Relaxed surfaces of HfZr3N2 (P-3m1)

Miller indices refer to the conventional cell with roughly a = 6.5 Å, c = 5.2 Å. A slab's termination, or an adsorbate's site, needn't be the most stable one. Unless it was free, the lattice is the bulk crystal's, which may come from another functional.

A (20-21) slab (10 Hf, 20 N and 30 Zr atoms), relaxed in PBEsol:
60
Lattice="6.4887 0 0 -3.2444 11.8026 0 0 0 25.3867" pbc="T T F"
Zr 1.629 1.5 7.636
Zr 4.86 1.5 7.636
Zr 3.244 7.427 7.648
N 0 0.04 7.732
N -1.624 5.942 7.741
N 1.624 5.942 7.741
Hf 0 7.377 7.665
N 3.244 0.031 7.754
Zr 0 4.4 8.042
Zr -1.633 10.301 8.029
Zr 1.633 10.301 8.029
Hf 3.244 4.444 8.068
Hf 3.244 0.206 10.026
Zr 0 0.251 10.042
Zr -1.621 6.147 10.059
Zr 1.621 6.147 10.059
N 0 4.557 10.237
N 3.244 4.56 10.239
N -1.622 10.465 10.232
N 1.622 10.465 10.232
Zr 1.621 2.994 10.415
Zr 4.868 2.994 10.415
Zr 0 8.901 10.422
Hf 3.244 8.945 10.437
Hf 3.244 4.735 12.454
Zr 0 4.777 12.472
Zr -1.62 10.685 12.476
Zr 1.62 10.685 12.476
N 1.622 3.226 12.693
N 4.867 3.226 12.693
N 0 9.127 12.693
N 3.244 9.127 12.693
Hf 0 1.717 12.933
Zr 3.244 1.674 12.915
Zr -1.62 7.569 12.91
Zr 1.62 7.569 12.91
Hf 3.244 9.309 14.949
Zr 1.624 3.457 14.971
Zr 4.865 3.457 14.971
Zr 0 9.353 14.965
N 0 1.892 15.147
N 3.244 1.894 15.15
N -1.622 7.789 15.155
N 1.622 7.789 15.155
Zr 1.624 0.305 15.328
Zr 4.865 0.305 15.328
Zr 3.244 6.201 15.344
Hf 0 6.245 15.361
Hf 0 2.008 17.319
Zr 3.244 2.051 17.345
Zr -1.633 7.953 17.358
Zr 1.633 7.953 17.358
N 1.62 0.51 17.646
N 4.869 0.51 17.646
N 0 6.42 17.633
N 3.244 6.412 17.655
Zr 3.244 10.827 17.738
Hf 0 10.877 17.722
Zr 1.615 4.952 17.751
Zr 4.873 4.952 17.751

A (20-21) slab with HfZr3 beyond the crystal's formula (10 Hf, 18 N and 30 Zr atoms), relaxed in PBEsol:
58
Lattice="6.4887 0 0 -3.2444 11.8026 0 0 0 25.3867" pbc="T T F"
Hf 0 7.373 7.641
Zr 1.588 1.56 7.68
Zr 4.901 1.56 7.68
N -1.628 5.962 7.738
N 1.628 5.962 7.738
Zr 3.244 7.487 7.685
N 0 0.06 7.76
Zr 0 4.379 8.043
Zr -1.687 10.27 8.037
Zr 1.687 10.27 8.037
Hf 3.244 4.469 8.063
Hf 3.244 0.198 9.993
Zr 0 0.225 10.051
Zr -1.621 6.158 10.061
Zr 1.621 6.158 10.061
N 0 4.567 10.237
N 3.244 4.571 10.231
N -1.632 10.455 10.252
N 1.632 10.455 10.252
Zr 1.62 2.996 10.42
Zr 4.869 2.996 10.42
Zr 0 8.919 10.417
Hf 3.244 8.947 10.461
Hf 3.244 4.741 12.449
Zr 0 4.774 12.474
Zr -1.618 10.689 12.478
Zr 1.618 10.689 12.478
N 1.622 3.226 12.693
N 4.867 3.226 12.693
N 0 9.127 12.693
N 3.244 9.127 12.693
Hf 0 1.711 12.938
Zr 3.244 1.677 12.913
Zr -1.618 7.565 12.908
Zr 1.618 7.565 12.908
Hf 3.244 9.307 14.925
Zr 1.625 3.456 14.967
Zr 4.864 3.456 14.967
Zr 0 9.336 14.97
N 3.244 1.885 15.15
N -1.632 7.8 15.134
N 1.632 7.8 15.134
N 0 1.881 15.156
Zr 1.624 0.294 15.326
Zr 4.865 0.294 15.326
Zr 3.244 6.226 15.336
Hf 0 6.254 15.394
Hf 0 1.982 17.324
Zr 3.244 2.073 17.344
Zr -1.687 7.984 17.35
Zr 1.687 7.984 17.35
N 1.616 0.49 17.649
N 4.873 0.49 17.649
N 3.244 6.391 17.627
Zr 1.656 4.891 17.706
Zr 4.833 4.891 17.706
Zr 3.244 10.767 17.702
Hf 0 10.882 17.746

A (20-21) slab with Hf2Zr6 beyond the crystal's formula (10 Hf, 16 N and 30 Zr atoms), relaxed in PBEsol:
56
Lattice="6.4887 0 0 -3.2444 11.8026 0 0 0 25.3867" pbc="T T F"
Zr 1.675 1.608 7.705
Zr 4.814 1.608 7.705
N -1.621 5.943 7.744
N 1.621 5.943 7.744
Hf 0 7.378 7.663
Zr 3.244 7.439 7.66
Zr 0 4.37 8.058
Hf 3.244 4.43 8.078
Zr -1.622 10.146 8.051
Zr 1.622 10.146 8.051
Zr 0 0.21 9.924
Hf 3.244 0.156 9.955
Zr -1.622 6.157 10.069
Zr 1.622 6.157 10.069
N 0 4.557 10.24
N 3.244 4.571 10.243
N -1.626 10.412 10.25
N 1.626 10.412 10.25
Zr 1.625 2.979 10.424
Zr 4.864 2.979 10.424
Zr 0 8.893 10.459
Hf 3.244 8.936 10.475
Hf 3.244 4.74 12.454
Zr 0 4.774 12.464
Zr -1.619 10.7 12.451
Zr 1.619 10.7 12.451
N 1.622 3.226 12.693
N 4.867 3.226 12.693
N 0 9.127 12.693
N 3.244 9.127 12.693
Hf 0 1.712 12.933
Zr 3.244 1.678 12.923
Zr -1.619 7.554 12.936
Zr 1.619 7.554 12.936
Hf 3.244 9.319 14.911
Zr 0 9.361 14.928
Zr 1.619 3.472 14.962
Zr 4.869 3.472 14.962
N 0 1.88 15.144
N 3.244 1.895 15.147
N -1.626 7.842 15.137
N 1.626 7.842 15.137
Zr 1.623 0.295 15.318
Zr 4.866 0.295 15.318
Hf 0 6.295 15.432
Zr 3.244 6.242 15.463
Hf 0 2.022 17.309
Zr 3.244 2.081 17.329
Zr -1.622 8.108 17.336
Zr 1.622 8.108 17.336
N 1.623 0.509 17.642
N 4.865 0.509 17.642
Zr 1.57 4.844 17.682
Zr 4.919 4.844 17.682
Zr 3.244 10.815 17.727
Hf 0 10.876 17.724

A (20-21) slab with Hf5Zr15 beyond the crystal's formula (20 Hf, 30 N and 60 Zr atoms), relaxed in PBEsol:
110
Lattice="12.2404 0 0 3.4397 12.5133 0 0 0 25.3867" pbc="T T F"
Zr 2.038 1.111 7.702
Zr 8.046 1.171 7.665
Zr 2.814 4.187 7.705
Hf 8.834 4.307 7.668
Zr 9.806 7.355 7.682
Zr 3.769 7.462 7.705
Zr 4.584 10.489 7.69
Hf 10.68 10.599 7.686
N 6.194 0.034 7.764
N 7.024 3.123 7.753
N 7.857 6.206 7.765
Zr 11.917 5.173 8.042
Zr 12.81 8.273 8.045
Zr 7.684 11.435 8.032
Hf 5.141 1.967 8.089
Zr 11.1 1.988 8.056
Zr 5.924 5.089 8.077
Hf 6.792 8.134 8.073
Zr 13.642 11.357 8.053
Zr 1.937 6.197 9.922
Hf 1.021 3.082 9.958
Hf 2.749 9.339 9.975
Zr 8.952 9.317 10.016
Zr 3.646 12.451 9.96
Zr 7.235 3.064 10.08
Zr 8.081 6.195 10.076
Zr 9.806 12.445 10.076
N 11.338 1.924 10.246
N 12.202 5.062 10.242
N 7.845 11.322 10.24
N 5.274 1.926 10.256
N 6.113 5.043 10.258
N 6.973 8.16 10.256
N 13.061 8.183 10.251
N 13.931 11.312 10.266
Zr 3.322 0.775 10.431
Zr 4.162 3.9 10.43
Zr 5.031 7.026 10.444
Zr 5.916 10.154 10.409
Hf 9.487 0.75 10.474
Zr 10.304 3.896 10.453
Hf 11.202 7.019 10.477
Zr 12.026 10.153 10.469
Zr 12.462 4.983 12.447
Hf 5.434 1.869 12.462
Zr 11.606 1.863 12.453
Zr 6.325 4.994 12.476
Hf 7.151 8.13 12.454
Zr 13.329 8.113 12.451
Zr 8.049 11.242 12.457
Zr 14.199 11.237 12.479
N 3.542 0.707 12.689
N 9.664 0.707 12.693
N 4.4 3.837 12.693
N 10.521 3.837 12.693
N 5.258 6.968 12.698
N 11.377 6.967 12.693
N 6.12 10.094 12.693
N 12.24 10.094 12.693
Zr 2.476 2.681 12.91
Zr 8.579 2.692 12.94
Hf 3.366 5.805 12.925
Zr 9.435 5.812 12.934
Zr 4.192 8.946 12.93
Zr 10.282 8.952 12.908
Hf 5.089 12.058 12.933
Zr 11.152 12.075 12.936
Zr 3.77 0.649 14.943
Hf 9.839 0.656 14.909
Zr 10.737 3.779 14.934
Hf 11.554 6.925 14.912
Zr 12.455 10.035 14.918
Zr 4.639 3.775 14.956
Zr 5.478 6.9 14.956
Zr 6.325 10.034 14.978
N 2.688 2.631 15.128
N 8.839 2.613 15.145
N 3.526 5.749 15.13
N 9.703 5.751 15.141
N 4.395 8.866 15.147
N 10.55 8.876 15.12
N 5.267 12.028 15.131
N 11.42 12.005 15.136
Zr 0.719 1.48 15.311
Zr 1.566 4.611 15.306
Zr 2.434 7.743 15.311
Hf 7.779 4.593 15.428
Zr 8.594 7.738 15.427
Hf 9.492 10.849 15.412
Zr 3.289 10.871 15.371
Zr 6.864 1.478 15.464
Zr 9.124 2.502 17.345
Zr 2.877 2.586 17.31
Hf 3.66 5.708 17.298
Zr 9.941 5.687 17.331
Zr 10.839 8.831 17.334
Zr 11.671 11.915 17.342
Hf 5.448 12.054 17.314
Zr 4.557 8.753 17.355
N 0.944 1.469 17.622
N 1.777 4.552 17.634
N 2.606 7.641 17.623
Zr 5.032 0.213 17.681
Zr 11.235 0.32 17.705
Hf 12.207 3.368 17.719
Zr 5.986 3.488 17.682
Zr 12.995 6.504 17.721
Zr 6.763 6.564 17.685
Hf 13.801 9.59 17.7
Zr 7.657 9.699 17.696
